Relaxed structures: amorphous Y83Si17 oxide

A learned potential made each cell by melting and quenching, and DFT then relaxed it at 0 K.

A cell of the glass, with its volume free (O62Si7Y32), relaxed in r2SCAN+rVV10:
101
Lattice="11.3414 0 0 0 11.3414 0 0 0 11.3414" pbc="T T T"
Y 2.341 7.307 -0.001
Y 7.831 5.569 0.404
O 0.909 3.236 0.512
O 3.141 5.176 0.536
Y 7.23 10.769 0.465
Y 11.104 5.005 0.637
Y 9.944 8.286 0.689
O 8.673 1.018 0.83
O 6.06 8.449 1.187
O 9.342 3.919 1.294
Y 1.62 10.747 1.319
Y 4.324 1.088 1.356
O 0.025 0.985 1.655
O 4.715 3.232 1.689
Y 7.42 2.683 1.786
Si 3.809 4.566 1.887
O 8.663 6.941 1.92
O 8.726 9.771 1.868
O 2.606 7.541 2.103
O 3.682 10.261 2.075
O 6.322 0.674 2.152
O 4.748 5.756 2.602
Y 9.808 0.107 2.746
O 7.169 4.853 2.679
O 11.13 7.881 2.692
O 2.564 1.163 2.764
Y 1.126 2.743 2.795
O 0.059 5.034 2.815
Y 4.475 8.358 2.841
O 2.635 4.382 3.005
O 0.78 10.324 3.308
Y 9.342 5.433 3.404
Y 7.996 8.381 3.466
O 8.559 1.597 3.586
Y 1.566 6.349 3.587
Si 5.992 5.455 3.664
Si 11.323 9.027 3.818
O 6.219 7.018 4.151
Y 6.643 0.445 4.306
O 6.439 9.67 4.305
O 9.87 9.636 4.365
Y 2.992 11.101 4.435
O 0.189 2.394 4.76
O 4.736 1.079 4.948
O 5.781 4.505 4.943
O 3.619 8.774 4.85
O 8.675 4.316 5.016
O 8.955 7.058 4.965
O 0.689 8.289 5.082
Y 9.452 2.479 5.422
O 1.868 5.957 5.689
O 7.571 1.465 6.058
Y 5.585 8.608 6.109
O 1.914 0.168 6.175
Y 5.23 2.798 6.33
Y 10.136 8.361 6.373
O 3.113 3.596 6.453
Y 7.789 5.525 6.599
Y 1.292 2.069 6.725
Y 2.337 8.111 6.728
Si 2.413 5.01 6.891
O 6.421 7.099 7.448
O 10.403 1.934 7.474
O 6.681 9.963 7.539
O 4.059 9.06 7.559
O 9.312 4.302 7.697
O 3.324 6.142 7.673
O 9.494 9.969 7.717
Y 7.955 0.365 7.775
O 6.327 4.218 7.811
O 9.159 7.005 7.786
O 1.189 4.535 7.87
O 5.613 1.219 7.996
O 0.432 8.019 7.973
Si 9.682 2.975 8.534
Y 5.145 5.841 8.822
Y 10.807 5.861 8.76
Y 7.827 8.461 8.773
Y 4.722 10.7 8.811
O 2.026 1.947 8.896
O 8.487 2.066 9.21
O 2.326 10.571 9.166
Y 11.183 9.762 9.299
Y 6.041 2.675 9.645
O 4.285 3.977 9.593
O 10.618 3.591 9.737
Si 1.855 0.635 9.81
Y 2.203 3.898 10.077
O 0.242 0.431 10.151
O 6.168 9.457 10.15
O 6.715 6.934 10.347
O 1.061 5.87 10.356
O 9.13 9.457 10.371
O 4.277 7.644 10.492
O 5.635 0.731 10.789
O 9.719 6.363 10.763
Si 5.739 8.115 10.978
O 2.646 0.829 11.223
Y 10.387 1.954 11.289
O 6.979 3.712 11.26
O 0.672 8.977 11.331

A cell of the glass, with its volume free (O60Si6Y32), relaxed in r2SCAN+rVV10:
98
Lattice="11.129 0 0 0 11.129 0 0 0 11.129" pbc="T T T"
Y 3.069 0.333 0.065
O 3.771 9.428 0.059
Y 6.913 5.88 0.618
Si 4.083 4.666 0.732
O 4.032 6.287 0.714
O 1.254 7.53 0.659
O 4.934 1.216 1.026
O 9.006 6.39 0.992
O 5.583 4.11 1.15
O 6.535 9.974 1.159
O 1.678 1.69 1.257
O 0.421 4.961 1.338
O 9.289 3.033 1.452
Y 4.873 8.312 1.596
Si 5.876 0.153 1.846
O 3.085 4.218 1.927
Y 0.669 9.243 1.937
O 9.807 10.059 2.146
Y 2.011 6.225 2.267
Y 9.305 1.033 2.386
O 7.059 1.044 2.509
O 6.605 7.18 2.453
Y 9.65 4.952 2.632
Si 1.752 1.243 2.817
O 2.057 10.759 2.822
Y 8.566 8.32 2.942
Y 4.987 3.089 3.129
O 5.005 10.598 3.061
O 0.038 7.519 3.182
O 7.584 4.337 3.347
O 3.314 7.941 3.254
O 0.321 1.548 3.569
O 2.915 2.046 3.622
O 1.733 5.527 4.321
Y 6.645 6.055 4.422
O 8.857 6.672 4.352
O 8.812 1.292 4.529
O 4.627 4.802 4.48
Y 3.355 9.867 4.468
O 7.643 9.378 4.576
Y 6.705 0.285 4.708
O 10.372 4.353 4.666
O 6.025 2.36 4.929
Y 1.542 3.38 4.916
Y 10.997 6.546 5.122
Y 8.293 3.364 5.22
Y 3.408 6.508 5.383
O 5.314 7.435 5.593
Y 10.514 0.654 5.701
O 4.889 10.493 5.849
O 1.344 10.679 5.777
O 2.309 8.35 5.965
O 6.956 4.785 6.253
O 0.412 2.4 6.441
O 3.107 2.458 6.44
Y 4.963 3.587 6.476
O 10.886 8.526 6.528
Y 6.55 8.9 6.5
Si 1.21 9.297 6.694
O 7.253 0.06 6.888
O 1.216 5.543 6.953
O 8.953 3.13 7.435
O 3.745 5.25 7.465
Y 1.897 1.175 7.712
Y 5.168 0.338 7.841
O 10.26 0.417 7.796
O 7.306 7.242 7.887
O 6.048 2.563 8.056
Y 10.978 3.839 8.106
Si 2.315 5.724 8.174
Y 9.432 7.946 8.162
O 1.493 9.88 8.203
Y 7.727 4.837 8.281
Y 8.202 1.237 8.438
O 5.418 9.268 8.423
O 9.709 5.812 8.621
O 2.891 7.176 8.653
Y 5.202 6.996 8.904
O 3.571 0.925 9.199
O 8.669 9.765 9.2
O 1.003 2.259 9.277
O 1.462 5.125 9.444
O 6.452 0.617 9.721
O 6.095 5.152 9.696
O 10.887 8.237 9.705
Y 10.623 10.633 9.726
Y 2.041 8.574 10.063
Y 6.766 9.65 10.137
Y 5.642 2.689 10.22
O 7.854 3.213 10.231
O 10.357 3.837 10.339
O 3.646 3.767 10.578
O 9.489 1.223 10.717
Y 10.752 6.226 10.745
O 6.136 7.654 10.798
Si 9.251 2.83 10.967
Y 1.426 3.449 11.094
O 1.137 10.344 11.126

A cell of the glass, with its volume free (O62Si7Y32), relaxed in r2SCAN+rVV10:
101
Lattice="11.2785 0 0 0 11.2785 0 0 0 11.2785" pbc="T T T"
O 9.603 6.954 0.316
O 2.751 10.323 0.338
O 1.889 2.178 0.541
O 3.182 4.728 0.936
Y 3.822 6.811 1.021
Y 4.835 10.838 0.97
O 5.297 8.738 1.06
O 8.466 9.231 1.082
Y 6.79 5.383 1.163
O 5.789 3.489 1.255
O 10.968 3.764 1.274
O 1.871 8.127 1.4
Si 9.2 7.832 1.582
O 9.281 0.689 1.764
Y 3.739 2.752 1.795
O 8.509 3.958 1.78
Y 0.252 1.53 1.858
Y 7.341 2.055 2.076
O 5.389 1.058 2.508
Si 9.977 3.984 2.524
O 5.281 6.4 2.538
O 8.006 7.042 2.45
O 10.315 8.318 2.671
Y 6.184 8.464 2.985
Y 9.444 10.347 3.202
O 0.363 10.843 3.283
O 1.841 1.928 3.415
O 10.253 2.622 3.421
Y 1.141 8.573 3.493
O 4.576 9.853 3.606
O 9.918 5.13 3.68
O 7.382 10.181 3.798
O 3.743 3.626 3.885
O 6.637 4.569 3.921
O 7.441 1.973 4.395
O 2.891 7.074 4.375
Y 5.843 0.128 4.548
Si 2.368 3.03 4.517
Y 4.634 5.589 4.512
Y 8.153 6.15 4.498
O 1.274 4.188 4.803
Si 6.963 3.41 4.987
O 6.091 7.392 5.006
O 0.166 7.35 5.208
Y 1.038 0.382 5.299
Y 10.426 3.567 5.388
Y 3.906 8.798 5.448
O 10.112 9.72 5.396
O 1.965 9.775 5.48
O 2.562 2.074 5.851
O 8.225 4.105 5.861
Si 10.364 8.212 6.028
O 5.83 3.01 6.052
O 8.9 7.463 6.089
Y 1.802 6.038 6.196
O 5.44 10.105 6.341
O 10.2 1.593 6.389
O 3.649 5.014 6.491
Y 6.846 8.194 7.065
O 0.171 4.319 7.192
O 3.023 7.736 7.218
Y 7.669 2.06 7.306
Y 3.933 3.079 7.467
O 6.202 6.155 7.539
O 10.914 8.579 7.53
Y 9.801 10.696 7.451
O 7.684 11.234 7.474
O 0.65 0.061 7.664
Y 1.823 9.413 8.02
O 5.735 1.892 8.414
Y 11.245 2.163 8.391
Y 8.003 5.448 8.497
Y 5.511 10.883 8.503
O 8.96 3.198 8.559
Si 0.157 5.139 8.601
O 10.162 6.091 8.619
O 1.62 5.815 8.735
Y 4.298 6.531 8.733
O 5.504 8.618 8.726
O 3.354 10.803 8.653
O 2.139 2.466 8.841
O 8.056 7.62 8.982
O 4.188 4.286 9.341
O 9.412 10.011 9.437
Y 10.149 8.032 9.696
O 0.028 4.054 9.802
Y 2.416 0.748 10.191
O 0.871 9.148 10.183
O 10.483 1.386 10.354
Y 5.819 2.97 10.351
O 7.519 4.609 10.421
O 3.102 7.854 10.396
Y 2.188 4.06 10.453
Y 6.627 8.388 10.55
O 6.432 10.62 10.6
Y 9.369 3.354 10.826
O 5.538 6.461 10.873
Y 8.69 11.259 10.991
O 4.316 1.45 11.083
O 7.653 1.903 11.148
Si 2.104 8.861 11.217

A cell of the glass, with its volume free (O60Si6Y32), relaxed in r2SCAN+rVV10:
98
Lattice="11.0474 0 0 0 11.0474 0 0 0 11.0474" pbc="T T T"
Si 2.201 5.019 0.303
O 6.442 9.66 0.335
Y 7.87 7.952 0.637
O 3.572 5.673 0.828
O 9.338 4.136 1.03
Y 5.653 2.292 1.118
O 7.57 1.391 1.184
O 2.145 1.17 1.278
O 1.119 4.37 1.323
O 6.332 6.446 1.293
O 8.887 9.899 1.348
O 0.527 8.419 1.439
Y 10.921 10.65 1.393
Y 10.744 6.128 1.623
O 10.541 1.779 1.832
O 3.22 9.153 1.889
O 3.891 3.13 2.396
Y 4.332 7.182 2.368
Y 8.65 2.64 2.598
O 9.009 7.171 2.665
Y 1.343 2.694 2.843
O 5.465 0.633 2.945
O 6.453 3.532 2.935
Y 7.213 10.245 2.937
Y 3.36 0.171 2.959
O 2.357 6.694 3.294
Y 7.084 5.954 3.433
Y 1.572 8.658 3.416
O 0.743 10.674 3.413
Si 4.885 3.812 3.475
O 6.099 8.074 3.469
O 4.836 5.413 3.626
O 0.273 4.737 3.849
O 8.233 0.947 3.972
Si 9.428 7.88 4.135
O 9.186 9.473 4.132
O 2.4 1.6 4.292
O 8.71 4.386 4.307
O 10.523 2.414 4.473
O 10.981 7.544 4.514
O 3.403 9.524 4.699
Y 10.232 0.259 4.779
Si 10.233 3.974 4.771
Y 6.218 1.355 5.029
O 4.813 3.15 4.97
O 8.353 7.186 5.098
Y 1.601 5.997 5.245
O 6.644 10.184 5.333
Y 5.635 8.13 5.644
O 6.29 5.905 5.799
O 3.591 6.847 6.026
O 4.41 0.524 6.055
O 2.341 4.15 6.175
Si 3.485 10.24 6.169
Y 2.814 1.992 6.355
O 10.266 4.239 6.373
Y 4.53 4.839 6.527
Y 8.267 5.462 6.474
O 2.013 10.752 6.662
O 7.501 1.66 6.829
O 9.969 0.255 7.062
Y 7.812 10.476 7.132
O 4.194 9.267 7.271
O 1.135 6.32 7.499
O 6.83 8.436 7.575
Y 9.41 2.529 7.705
O 4.365 2.876 7.77
O 8.955 6.857 7.977
Y 2.958 7.525 8.028
O 7.708 4.072 8.051
Y 1.636 4.308 8.296
O 1.344 1.985 8.385
O 3.804 5.571 8.536
Y 0.697 10.749 8.48
Y 6.216 2.355 8.719
Si 7.824 7.804 8.666
O 6.756 0.108 8.888
O 1.026 8.627 9.043
Y 10.799 6.878 9.155
O 10.561 4.34 9.251
O 8.617 9.002 9.437
O 7.046 6.823 9.713
O 8.767 2.241 9.755
Y 5.046 10.017 9.754
O 2.734 10.494 9.85
O 4.088 7.95 10.022
Y 8.314 4.712 10.183
Y 2.801 1.552 10.272
O 2.433 3.78 10.324
Y 5.122 5.864 10.328
O 10.71 0.383 10.368
O 4.895 1.241 10.41
O 6.208 3.862 10.52
Y 8.216 0.069 10.613
O 1.385 6.286 10.671
Y 10.67 2.702 10.877
O 9.498 6.594 10.94
Y 2.217 8.6 11.002

A cell of the glass, with its volume free (O62Si7Y32), relaxed in r2SCAN+rVV10:
101
Lattice="11.2012 0 0 0 11.2012 0 0 0 11.2012" pbc="T T T"
Y 8.123 2.803 0.042
Si 5.583 8.919 0.071
Y 5.805 5.476 0.219
O 1.788 2.803 0.368
O 3.458 6.361 0.517
O 1.031 10.249 0.539
O 4.257 3.864 0.596
O 8.802 9.441 0.816
Si 7.838 10.741 0.777
Y 2.256 0.785 0.919
Y 11.103 3.898 0.939
Si 2.106 7.261 0.945
O 4.708 1.229 1.13
Y 8.792 7.181 1.116
O 1.158 6.032 1.539
Si 4.973 2.769 1.605
O 6.496 3.342 1.64
O 5.349 8.894 1.674
O 9.284 2.813 1.904
O 9.675 5.393 1.916
O 7.028 6.12 1.856
O 7.429 0.117 2.236
Y 2.877 4.789 2.251
O 2.346 8.192 2.274
O 10.476 8.071 2.454
O 0.409 0.94 2.577
Y 0.938 9.922 2.83
O 2.875 0.096 2.943
O 4.193 3.047 3.031
O 1.018 3.873 2.99
Y 8.062 4.314 3.117
Y 4.994 10.859 3.077
Y 9.477 1.175 3.301
Y 5.945 7.393 3.255
O 4.172 6.078 3.405
Y 11.135 5.992 3.541
O 8.037 8.145 3.611
Si 9.572 8.656 3.695
O 9.956 10.198 3.9
Y 1.754 2.04 3.973
O 8.01 2.451 4.482
O 4.887 8.984 4.48
O 6.705 5.666 4.571
Y 2.955 7.726 4.58
O 9.468 5.052 4.745
O 1.596 6.105 4.857
O 10.165 7.741 4.934
O 1.409 9.201 4.888
O 10.835 2.106 5.048
Y 4.822 4.593 4.995
O 5.041 0.58 5.077
O 2.893 3.444 5.431
Y 8.317 6.666 5.65
Y 6.878 1.485 6.01
O 1.695 0.944 6.145
O 4.021 6.24 6.253
Si 0.116 1.262 6.366
Y 11.088 9.17 6.434
Y 5.063 10.01 6.476
O 7.36 10.48 6.477
O 5.511 3.185 6.59
Y 9.653 3.847 6.59
O 10.353 0.014 6.71
Y 1.977 5.038 6.711
Y 3.617 1.929 6.89
O 8.888 8.238 7.195
O 11.072 5.365 7.325
O 8.001 5.384 7.432
O 11.041 2.333 7.578
O 8.169 2.437 7.583
O 3.401 9.115 7.58
Si 7.826 9.418 7.608
O 5.118 0.577 7.828
O 6.447 8.462 7.851
Y 4.328 7.208 8.17
O 2.669 3.271 8.337
Y 6.578 3.874 8.416
O 0.421 8.756 8.502
O 2.436 6.244 8.559
Y 9.369 0.972 8.806
O 8.493 10.094 8.913
Y 7.882 6.862 9.094
Y 0.298 6.552 9.182
O 5.102 5.407 9.253
O 0.105 0.177 9.435
Y 0.975 2.241 9.514
Y 2.239 9.721 9.453
O 2.891 0.628 9.932
Y 5.107 0.609 9.989
O 6.313 2.386 9.981
Y 2.948 4.645 10.046
O 0.783 4.728 10.211
O 9.634 7.349 10.249
O 10.08 2.714 10.254
O 7.645 4.962 10.309
O 4.313 9.22 10.318
Y 10.501 9.589 10.483
O 6.476 7.633 10.77
O 1.452 7.877 10.796
O 8.574 0.621 11.02
O 6.473 10.324 11.09

A cell of the glass, with its volume free (O60Si6Y32), relaxed in r2SCAN+rVV10:
98
Lattice="11.116 0 0 0 11.116 0 0 0 11.116" pbc="T T T"
O 3.295 0.628 0.21
Y 3.872 9.651 0.274
Y 1.097 0.392 0.417
Y 9.535 2.327 0.438
Si 1.733 3.889 0.443
O 5.79 4.549 0.631
Si 6.569 0.635 0.711
O 8.708 4.493 0.686
O 8.178 0.629 0.806
O 6.07 10.181 0.802
Y 7.952 8.497 0.923
O 0.754 2.636 0.978
Y 10.279 5.879 1.188
Y 4.396 2.933 1.433
O 1.083 7.22 1.584
O 2.506 4.364 1.846
Y 4.64 6.436 1.809
O 10.641 10.93 1.8
O 5.959 1.378 2.025
O 6.773 6.885 2.02
Y 7.232 4.376 2.376
O 4.345 8.848 2.377
O 9.489 7.405 2.513
Y 11.113 8.919 2.696
O 8.627 2.679 2.757
O 7.92 9.622 2.767
O 3.281 1.69 2.949
O 10.987 4.531 2.985
Y 8.975 0.505 3.137
O 5.125 4.378 3.054
Y 5.914 10.363 3.221
Y 1.347 2.725 3.288
O 1.664 10.169 3.412
Y 1.51 5.853 3.547
O 3.574 6.525 3.77
Y 7.897 7.395 3.964
O 10.754 1.74 4.225
Y 3.078 8.724 4.181
O 8.033 5.181 4.284
O 0.998 7.722 4.443
Si 3.725 1.267 4.46
Y 9.637 3.684 4.546
O 9.996 9.757 4.701
O 4.234 10.844 4.724
O 7.411 0.43 4.789
O 2.167 4.099 4.848
O 6.449 8.938 4.841
O 4.803 2.328 5.001
Y 4.361 4.718 4.989
Y 0.591 11.034 5.159
O 2.315 1.339 5.285
O 6.005 6.575 5.649
Si 5.723 8.115 6.045
O 10.615 5.407 6.11
O 8.717 7.503 6.118
O 4.144 8.429 6.196
Y 8.298 9.902 6.155
Y 6.565 1.843 6.288
Y 10.985 7.832 6.293
O 8.436 3.172 6.42
Y 7.716 5.387 6.616
O 5.792 4.142 6.709
O 1.486 9.598 6.689
O 11.075 0.989 7.02
Y 1.665 2.567 6.993
Y 3.617 10.387 7.217
O 6.452 8.777 7.373
O 7.97 0.448 7.612
O 5.203 0.717 7.669
O 3.484 3.351 7.661
Si 10.748 5.229 7.753
O 9.903 9.24 7.817
Si 4.735 4.338 7.983
Y 9.505 2.08 8.098
O 0.159 3.728 8.063
O 4.207 5.851 8.087
O 2.37 0.774 8.301
O 0.378 6.621 8.277
O 9.236 5.329 8.381
Y 0.466 10.549 8.529
O 6.947 6.19 8.716
Y 8.818 7.569 8.878
Y 6.545 10.604 9.007
Y 5.224 7.466 9.1
O 5.461 3.57 9.196
O 4.469 9.62 9.192
Y 4.007 1.778 9.414
O 8.428 2.696 9.805
O 10.764 0.966 9.972
O 7.204 8.647 9.963
Y 7.259 4.464 10.076
O 5.975 1.174 10.428
Y 1.493 7.263 10.507
O 1.514 9.505 10.483
O 2.959 3.3 10.705
O 9.719 7.497 10.848
O 0.849 5.079 10.928
O 3.761 7.349 10.927
